Relaxed structures: C2/c Nb2O5(100) on P21/m TiS3(001)

3 cells of Nb2O5(100) on 5 of TiS3(001), with [010] along [100]; the film is strained by +2.5% and +2.3% in the plane and −1.6% along its normal. The learned potential PET-MAD placed the film on the substrate, for up to three pairs of terminations. DFT then relaxed up to 6 Å on each side of the interface, with the rest of the substrate held and the rest of the film rigid, and the same atoms of each slab alone.

The strained slab of C2/c Nb2O5(100) alone (36 Nb and 90 O atoms), relaxed in r2SCAN+rVV10:
126
Lattice="0 4.9879 0 -17.0142 0 0 0 0 30.24" pbc="T T F"
O -12.374 3.086 6.508
O -6.703 3.086 6.508
O -1.031 3.086 6.508
O -15.21 3.246 6.509
O -9.539 3.246 6.509
O -3.868 3.246 6.509
O -12.277 0.648 7.213
O -6.606 0.648 7.214
O -0.934 0.648 7.213
O -15.112 0.696 7.214
O -9.442 0.695 7.214
O -3.77 0.696 7.214
Nb -16.409 2.029 7.228
Nb -10.737 2.029 7.228
Nb -5.066 2.029 7.228
Nb -13.573 4.301 7.227
Nb -7.902 4.301 7.227
Nb -2.23 4.301 7.227
O -16.493 2.569 9.039
O -10.822 2.569 9.039
O -5.15 2.569 9.039
O -13.656 3.761 9.037
O -7.985 3.761 9.037
O -2.314 3.761 9.037
O -15.563 0.404 10.383
O -9.892 0.404 10.383
O -4.22 0.404 10.383
O -12.728 0.937 10.381
O -7.056 0.937 10.381
O -1.385 0.937 10.381
Nb -16.957 1.928 10.773
Nb -11.285 1.928 10.773
Nb -5.614 1.928 10.773
Nb -14.119 4.403 10.772
Nb -8.447 4.403 10.772
Nb -2.776 4.403 10.772
O -15.003 2.828 11.537
O -9.332 2.828 11.537
O -3.66 2.828 11.537
O -12.172 3.498 11.539
O -6.5 3.498 11.539
O -0.829 3.498 11.539
O -13.898 0.327 12.637
O -8.226 0.327 12.637
O -2.555 0.327 12.637
O -16.739 1.008 12.637
O -11.067 1.008 12.637
O -5.396 1.008 12.637
Nb -14.774 1.909 13.403
Nb -9.102 1.909 13.403
Nb -3.431 1.909 13.403
Nb -11.945 4.431 13.408
Nb -6.274 4.431 13.408
Nb -0.602 4.431 13.408
O -13.332 2.882 13.8
O -7.66 2.882 13.8
O -1.989 2.882 13.8
O -16.173 3.434 13.79
O -10.502 3.434 13.79
O -4.83 3.434 13.79
O -12.464 0.104 15.124
O -6.793 0.104 15.124
O -1.122 0.104 15.124
O -15.284 1.237 15.124
O -9.613 1.237 15.124
O -3.941 1.237 15.124
O -14.428 3.447 16.445
O -8.757 3.447 16.445
O -3.086 3.447 16.445
O -11.591 2.885 16.455
O -5.919 2.885 16.455
O -0.248 2.885 16.455
Nb -15.814 1.898 16.837
Nb -10.143 1.898 16.837
Nb -4.471 1.898 16.837
Nb -12.987 4.417 16.841
Nb -7.315 4.417 16.841
Nb -1.644 4.417 16.841
O -16.686 0.327 17.607
O -11.015 0.327 17.607
O -5.343 0.327 17.607
O -13.858 1.009 17.61
O -8.187 1.009 17.61
O -2.515 1.009 17.61
O -15.594 2.821 18.702
O -9.922 2.821 18.702
O -4.251 2.821 18.702
O -12.763 3.502 18.703
O -7.092 3.502 18.703
O -1.421 3.502 18.703
Nb -13.628 1.919 19.463
Nb -7.957 1.919 19.463
Nb -2.285 1.919 19.463
Nb -16.462 4.405 19.46
Nb -10.79 4.405 19.46
Nb -5.119 4.405 19.46
O -15.023 0.395 19.868
O -9.352 0.395 19.868
O -3.681 0.395 19.868
O -12.189 0.938 19.862
O -6.517 0.938 19.862
O -0.846 0.938 19.862
O -14.099 2.547 21.209
O -8.428 2.547 21.209
O -2.756 2.547 21.209
O -16.935 3.771 21.205
O -11.263 3.771 21.205
O -5.592 3.771 21.205
Nb -14.182 2.023 23.015
Nb -8.51 2.023 23.015
Nb -2.839 2.023 23.015
Nb -11.345 4.296 23.011
Nb -5.674 4.296 23.011
Nb -0.003 4.296 23.011
O -12.646 0.634 23.069
O -6.974 0.634 23.069
O -1.303 0.634 23.069
O -15.48 0.684 23.061
O -9.809 0.684 23.061
O -4.137 0.684 23.061
O -12.553 3.07 23.731
O -6.881 3.07 23.731
O -1.21 3.07 23.731
O -15.392 3.232 23.739
O -9.72 3.232 23.739
O -4.049 3.232 23.739
